Relaxed structures: P63/mmc MoTe2(0001) on Fm-3m LiCl(100)

6 cells of MoTe2(0001) on 5 of LiCl(100), with [11-20] along [011]; the film is strained by +1.4% and −2.5% in the plane and +0.7% along its normal. The learned potential PET-MAD placed the film on the substrate, for up to three pairs of terminations. DFT then relaxed up to 6 Å on each side of the interface, with the rest of the substrate held and the rest of the film rigid, and the same atoms of each slab alone.

The interface (40 Cl, 40 Li, 24 Mo and 48 Te atoms), relaxed in r2SCAN+rVV10:
152
Lattice="3.5939 0 0 0 17.9696 0 0 0 60.48" pbc="T T F"
Cl 0.003 3.591 7.072
Cl 0.003 7.185 7.072
Cl 0.003 10.779 7.072
Cl 0.003 14.373 7.072
Cl 0.003 17.967 7.072
Li 1.8 1.8 7.248
Li 1.8 5.394 7.248
Li 1.8 8.988 7.248
Li 1.8 12.582 7.248
Li 1.8 16.176 7.248
Li 0.009 0.006 9.612
Li 0.009 3.6 9.612
Li 0.009 7.194 9.612
Li 0.009 10.788 9.612
Li 0.009 14.382 9.612
Cl 1.797 1.795 9.678
Cl 1.797 5.388 9.678
Cl 1.797 8.982 9.678
Cl 1.797 12.576 9.678
Cl 1.797 16.17 9.678
Cl 0 0 12.197
Li 1.797 1.797 12.197
Cl 0 3.594 12.197
Li 1.797 5.391 12.197
Cl 0 7.188 12.197
Li 1.797 8.985 12.197
Cl 0 10.782 12.197
Li 1.797 12.579 12.197
Cl 0 14.376 12.197
Li 1.797 16.173 12.197
Li 0 0 14.738
Cl 1.797 1.797 14.738
Li 0 3.594 14.738
Cl 1.797 5.391 14.738
Li 0 7.188 14.738
Cl 1.797 8.985 14.738
Li 0 10.782 14.738
Cl 1.797 12.579 14.738
Li 0 14.376 14.738
Cl 1.797 16.173 14.738
Cl 0 0 17.28
Li 1.797 1.797 17.28
Cl 0 3.594 17.28
Li 1.797 5.391 17.28
Cl 0 7.188 17.28
Li 1.797 8.985 17.28
Cl 0 10.782 17.28
Li 1.797 12.579 17.28
Cl 0 14.376 17.28
Li 1.797 16.173 17.28
Li 0 0 19.821
Cl 1.797 1.797 19.821
Li 0 3.594 19.821
Cl 1.797 5.391 19.821
Li 0 7.188 19.821
Cl 1.797 8.985 19.821
Li 0 10.782 19.821
Cl 1.797 12.579 19.821
Li 0 14.376 19.821
Cl 1.797 16.173 19.821
Cl 3.592 0.003 22.341
Cl 0 3.6 22.336
Cl 0 7.189 22.344
Cl 3.592 10.774 22.338
Cl 3.592 14.388 22.337
Li 1.796 1.812 22.396
Li 1.797 5.384 22.4
Li 1.794 8.982 22.401
Li 1.794 12.58 22.39
Li 1.793 16.182 22.4
Li 3.589 0.016 24.779
Li 0 3.604 24.811
Li 0 7.184 24.784
Li 3.591 10.774 24.786
Li 3.584 14.398 24.778
Cl 1.797 1.817 24.892
Cl 1.798 5.384 24.911
Cl 1.794 8.979 24.935
Cl 1.796 12.586 24.872
Cl 1.791 16.189 24.94
Te 3.578 3.715 28.412
Te 1.781 0.688 28.459
Te 1.781 6.75 28.45
Te 3.579 9.756 28.498
Te 1.781 12.723 28.547
Te 3.579 15.676 28.503
Mo 3.578 1.707 30.232
Mo 1.782 4.704 30.211
Mo 3.578 7.709 30.259
Mo 1.782 10.697 30.317
Mo 3.579 13.693 30.339
Mo 1.782 16.675 30.291
Te 3.578 3.732 32.016
Te 1.781 6.701 32.041
Te 1.781 0.753 32.05
Te 3.578 9.692 32.099
Te 1.782 12.703 32.133
Te 3.579 15.726 32.11
Te 3.577 1.691 35.584
Te 1.78 4.686 35.584
Te 3.577 7.681 35.584
Te 1.78 10.676 35.584
Te 3.577 13.671 35.584
Te 1.78 16.666 35.584
Mo 1.78 0.706 37.387
Mo 3.577 3.701 37.387
Mo 1.78 6.696 37.387
Mo 3.577 9.691 37.387
Mo 1.78 12.686 37.387
Mo 3.577 15.681 37.387
Te 3.575 1.691 39.19
Te 1.778 4.686 39.19
Te 3.575 7.681 39.19
Te 1.778 10.676 39.19
Te 3.575 13.671 39.19
Te 1.778 16.666 39.19
Te 1.776 0.711 42.752
Te 3.573 3.706 42.752
Te 1.776 6.701 42.752
Te 3.573 9.696 42.752
Te 1.776 12.691 42.752
Te 3.573 15.686 42.752
Mo 3.573 1.696 44.554
Mo 1.776 4.691 44.554
Mo 3.573 7.686 44.554
Mo 1.776 10.681 44.554
Mo 3.573 13.676 44.554
Mo 1.776 16.671 44.554
Te 1.777 0.712 46.355
Te 3.574 3.707 46.355
Te 1.777 6.702 46.355
Te 3.574 9.697 46.355
Te 1.777 12.692 46.355
Te 3.574 15.687 46.355
Te 3.581 1.661 49.847
Te 1.784 4.656 49.847
Te 3.581 7.651 49.847
Te 1.784 10.646 49.847
Te 3.581 13.64 49.847
Te 1.784 16.635 49.847
Mo 1.783 0.679 51.648
Mo 3.58 3.674 51.648
Mo 1.783 6.669 51.648
Mo 3.58 9.664 51.648
Mo 1.783 12.659 51.648
Mo 3.58 15.653 51.648
Te 3.58 1.662 53.445
Te 1.783 4.657 53.445
Te 3.58 7.652 53.445
Te 1.783 10.647 53.445
Te 3.58 13.642 53.445
Te 1.783 16.637 53.445

The strained slab of P63/mmc MoTe2(0001) alone (24 Mo and 48 Te atoms), relaxed in r2SCAN+rVV10:
72
Lattice="3.5939 0 0 0 17.9696 0 0 0 38.4" pbc="T T F"
Te 1.779 0.746 6.728
Te 3.576 3.741 6.729
Te 1.779 6.735 6.728
Te 3.576 9.73 6.728
Te 1.778 12.725 6.728
Te 3.576 15.72 6.729
Mo 3.574 1.728 8.524
Mo 1.776 4.723 8.525
Mo 3.573 7.717 8.525
Mo 1.776 10.712 8.525
Mo 3.573 13.707 8.525
Mo 1.777 16.703 8.525
Te 1.778 0.746 10.325
Te 3.574 3.74 10.326
Te 1.777 6.735 10.326
Te 3.574 9.729 10.326
Te 1.777 12.724 10.325
Te 3.574 15.72 10.325
Te 3.582 1.69 13.812
Te 1.785 4.685 13.812
Te 3.582 7.68 13.812
Te 1.785 10.675 13.812
Te 3.582 13.67 13.812
Te 1.785 16.665 13.812
Mo 1.785 0.705 15.614
Mo 3.582 3.7 15.614
Mo 1.785 6.695 15.614
Mo 3.582 9.69 15.614
Mo 1.785 12.685 15.614
Mo 3.582 15.68 15.614
Te 3.58 1.69 17.417
Te 1.783 4.685 17.417
Te 3.58 7.68 17.417
Te 1.783 10.675 17.417
Te 3.58 13.67 17.417
Te 1.783 16.665 17.417
Te 1.78 0.71 20.979
Te 3.578 3.705 20.979
Te 1.78 6.7 20.979
Te 3.578 9.695 20.979
Te 1.78 12.69 20.979
Te 3.578 15.685 20.979
Mo 3.577 1.695 22.781
Mo 1.78 4.69 22.781
Mo 3.577 7.685 22.781
Mo 1.78 10.68 22.781
Mo 3.577 13.675 22.781
Mo 1.78 16.67 22.781
Te 1.782 0.711 24.582
Te 3.579 3.706 24.582
Te 1.782 6.701 24.582
Te 3.579 9.696 24.582
Te 1.782 12.691 24.582
Te 3.579 15.685 24.582
Te 3.586 1.66 28.074
Te 1.789 4.654 28.074
Te 3.586 7.649 28.074
Te 1.789 10.644 28.074
Te 3.586 13.639 28.074
Te 1.789 16.634 28.074
Mo 1.788 0.678 29.875
Mo 3.584 3.673 29.875
Mo 1.788 6.668 29.875
Mo 3.584 9.662 29.875
Mo 1.788 12.658 29.875
Mo 3.584 15.652 29.875
Te 3.585 1.661 31.672
Te 1.788 4.656 31.672
Te 3.585 7.651 31.672
Te 1.788 10.646 31.672
Te 3.585 13.64 31.672
Te 1.788 16.635 31.672
